Relaxed crystal structures

Sr2ScO3F (P4/nmm), relaxed in r2SCAN:
{"group": "P4/nmm", "origin": 2, "cell": {"a": 4.044, "c": 12.876}, "sites": [["Sr", "2c", 0.25, 0.25, 0.104], ["Sr", "2c", 0.25, 0.25, 0.378], ["Sc", "2c", 0.25, 0.25, 0.7626], ["O", "2c", 0.25, 0.25, 0.9175], ["O", "4f", 0.75, 0.25, 0.2613], ["F", "2c", 0.25, 0.25, 0.5691]]}

LiSrScN2 (P21/c), relaxed in r2SCAN:
{"group": "P2_1/c", "cell": {"a": 6.098, "b": 7.708, "c": 6.362, "beta": 89.33}, "sites": [["Sr", "4e", 0.0539, 0.862, 0.7487], ["Sc", "4e", 0.6104, 0.847, 0.072], ["Li", "4e", 0.6242, 0.4626, 0.1204], ["N", "4e", 0.2793, 0.9218, 0.0824], ["N", "4e", 0.2826, 0.3689, 0.107]]}

Li2Sr2ScAlN4 (P21), relaxed in r2SCAN:
{"group": "P2_1", "cell": {"a": 6.067, "b": 7.326, "c": 6.19, "beta": 89.67}, "sites": [["Sr", "2a", 0.047, 0.865, 0.4959], ["Sr", "2a", 0.9538, 0.1395, 0.0103], ["Sc", "2a", 0.5992, 0.8556, 0.8246], ["Al", "2a", 0.3771, 0.1526, 0.6873], ["Li", "2a", 0.6286, 0.4275, 0.8378], ["Li", "2a", 0.3875, 0.5469, 0.6126], ["N", "2a", 0.2697, 0.9291, 0.8373], ["N", "2a", 0.6934, 0.1089, 0.6892], ["N", "2a", 0.281, 0.3625, 0.8413], ["N", "2a", 0.7129, 0.6413, 0.6177]]}

LiSr2Mg2ScN4 (P21), relaxed in r2SCAN:
{"group": "P2_1", "cell": {"a": 6.322, "b": 7.294, "c": 6.282, "beta": 90.2}, "sites": [["Sr", "2a", 0.0221, 0.87, 0.5044], ["Sr", "2a", 0.9753, 0.1299, 0.0085], ["Sc", "2a", 0.6146, 0.8654, 0.8235], ["Mg", "2a", 0.3684, 0.1404, 0.6663], ["Mg", "2a", 0.6272, 0.3943, 0.826], ["Li", "2a", 0.3605, 0.6024, 0.6437], ["N", "2a", 0.2834, 0.8888, 0.837], ["N", "2a", 0.7144, 0.1224, 0.6819], ["N", "2a", 0.2849, 0.3725, 0.8488], ["N", "2a", 0.7344, 0.6294, 0.6591]]}

Li2Sr2ScGaN4 (P21), relaxed in r2SCAN:
{"group": "P2_1", "cell": {"a": 6.082, "b": 7.348, "c": 6.218, "beta": 89.88}, "sites": [["Sr", "2a", 0.042, 0.865, 0.497], ["Sr", "2a", 0.9618, 0.1345, 0.0108], ["Sc", "2a", 0.5993, 0.8563, 0.8239], ["Ga", "2a", 0.3758, 0.1503, 0.6834], ["Li", "2a", 0.6291, 0.4158, 0.8355], ["Li", "2a", 0.3876, 0.5522, 0.6191], ["N", "2a", 0.2674, 0.9154, 0.8389], ["N", "2a", 0.7037, 0.1043, 0.6845], ["N", "2a", 0.2789, 0.3644, 0.8447], ["N", "2a", 0.7176, 0.6361, 0.6314]]}

Sr3ScAlN4 (Pnna), relaxed in r2SCAN:
{"group": "Pnna", "cell": {"a": 6.204, "b": 10.129, "c": 9.686}, "sites": [["Sr", "4c", 0.25, 0, 0.6076], ["Sr", "8e", 0.1179, 0.3361, 0.5685], ["Sc", "4c", 0.25, 0, 0.274], ["Al", "4d", 0.1421, 0.25, 0.25], ["N", "8e", 0.3289, 0.1634, 0.3893], ["N", "8e", -0.0056, 0.0989, 0.1741]]}

LiSr2Mg2ScN4 (P21/c), relaxed in r2SCAN:
{"group": "P2_1/c", "cell": {"a": 12.562, "b": 7.361, "c": 6.299, "beta": 89.98}, "sites": [["Sr", "4e", 0.2657, 0.8633, 0.7426], ["Sr", "4e", 0.2389, 0.1241, 0.2478], ["Sc", "4e", 0.556, 0.8502, 0.0823], ["Li", "4e", 0.5655, 0.4291, 0.1002], ["Mg", "4e", 0.0661, 0.8697, 0.0724], ["Mg", "4e", 0.0646, 0.3824, 0.0928], ["N", "4e", 0.3914, 0.9052, 0.0767], ["N", "4e", 0.3886, 0.3697, 0.0986], ["N", "4e", 0.8917, 0.8729, 0.0787], ["N", "4e", 0.8887, 0.3764, 0.0869]]}

LiSr2Mg2ScN4 (P21/m), relaxed in r2SCAN:
{"group": "P2_1/m", "cell": {"a": 6.298, "b": 7.314, "c": 6.3, "beta": 90.13}, "sites": [["Li", "2e", 0.1569, 0.25, 0.6422], ["Sr", "2a", 0, 0, 0], ["Sr", "2e", 0.4941, 0.25, 0.9623], ["Mg", "4f", 0.3332, 0.0278, 0.3747], ["Sc", "2e", 0.8292, 0.25, 0.382], ["N", "2e", 0.1536, 0.25, 0.2667], ["N", "2e", 0.8223, 0.25, 0.7147], ["N", "4f", 0.3372, 0.5122, 0.7173]]}

LiSrCaMg2ScN4 (P21/m), relaxed in r2SCAN:
{"group": "P2_1/m", "cell": {"a": 6.21, "b": 7.156, "c": 6.227, "beta": 90.48}, "sites": [["Li", "2e", 0.1609, 0.25, 0.6629], ["Ca", "2a", 0, 0, 0], ["Sr", "2e", 0.498, 0.25, 0.9686], ["Mg", "4f", 0.3295, 0.0263, 0.3705], ["Sc", "2e", 0.838, 0.25, 0.3794], ["N", "2e", 0.1535, 0.25, 0.2414], ["N", "2e", 0.8311, 0.25, 0.7202], ["N", "4f", 0.3332, 0.5102, 0.7176]]}

Li2SrLaMgScN4 (P21), relaxed in r2SCAN:
{"group": "P2_1", "cell": {"a": 5.984, "b": 7.599, "c": 6.341, "beta": 89.44}, "sites": [["La", "2a", 0.0629, 0.868, 0.5025], ["Sr", "2a", 0.9543, 0.1326, -0.0012], ["Sc", "2a", 0.6088, 0.8451, 0.8127], ["Mg", "2a", 0.3983, 0.1549, 0.6833], ["Li", "2a", 0.6199, 0.4559, 0.8806], ["Li", "2a", 0.3855, 0.5326, 0.6325], ["N", "2a", 0.2681, 0.905, 0.8206], ["N", "2a", 0.7457, 0.0695, 0.65], ["N", "2a", 0.2897, 0.3661, 0.8659], ["N", "2a", 0.7303, 0.6213, 0.6461]]}

LiSrCaMg2ScN4 (P21/m), relaxed in r2SCAN:
{"group": "P2_1/m", "cell": {"a": 6.211, "b": 7.192, "c": 12.374, "beta": 90.13}, "sites": [["Ca", "2a", 0, 0, 0], ["Ca", "2e", 0.4958, 0.25, 0.983], ["Sr", "2c", 0, 0, 0.5], ["Sr", "2e", 0.4946, 0.25, 0.4815], ["Li", "2e", 0.1606, 0.25, 0.3175], ["Li", "2e", 0.1602, 0.25, 0.8353], ["Mg", "4f", 0.3331, 0.025, 0.177], ["Mg", "4f", 0.3327, 0.0264, 0.6924], ["Sc", "2e", 0.8316, 0.25, 0.1815], ["Sc", "2e", 0.833, 0.25, 0.6965], ["N", "2e", 0.1553, 0.25, 0.1196], ["N", "2e", 0.1558, 0.25, 0.634], ["N", "2e", 0.8227, 0.25, 0.3518], ["N", "2e", 0.821, 0.25, 0.8669], ["N", "4f", 0.3356, 0.5102, 0.3539], ["N", "4f", 0.3353, 0.5088, 0.869]]}

LiSrCaMg2ScN4 (P21/m), relaxed in r2SCAN:
{"group": "P2_1/m", "cell": {"a": 6.419, "b": 6.737, "c": 6.329, "beta": 95.83}, "sites": [["Li", "2e", 0.1973, 0.25, 0.7139], ["Sc", "2a", 0, 0, 0], ["Sr", "2e", 0.5242, 0.25, 1.0025], ["Mg", "4f", 0.3375, 0.0198, 0.3598], ["Ca", "2e", 0.8867, 0.25, 0.4087], ["N", "2e", 0.1666, 0.25, 0.1811], ["N", "2e", 0.8527, 0.25, 0.7921], ["N", "4f", 0.3401, 0.5001, 0.6986]]}
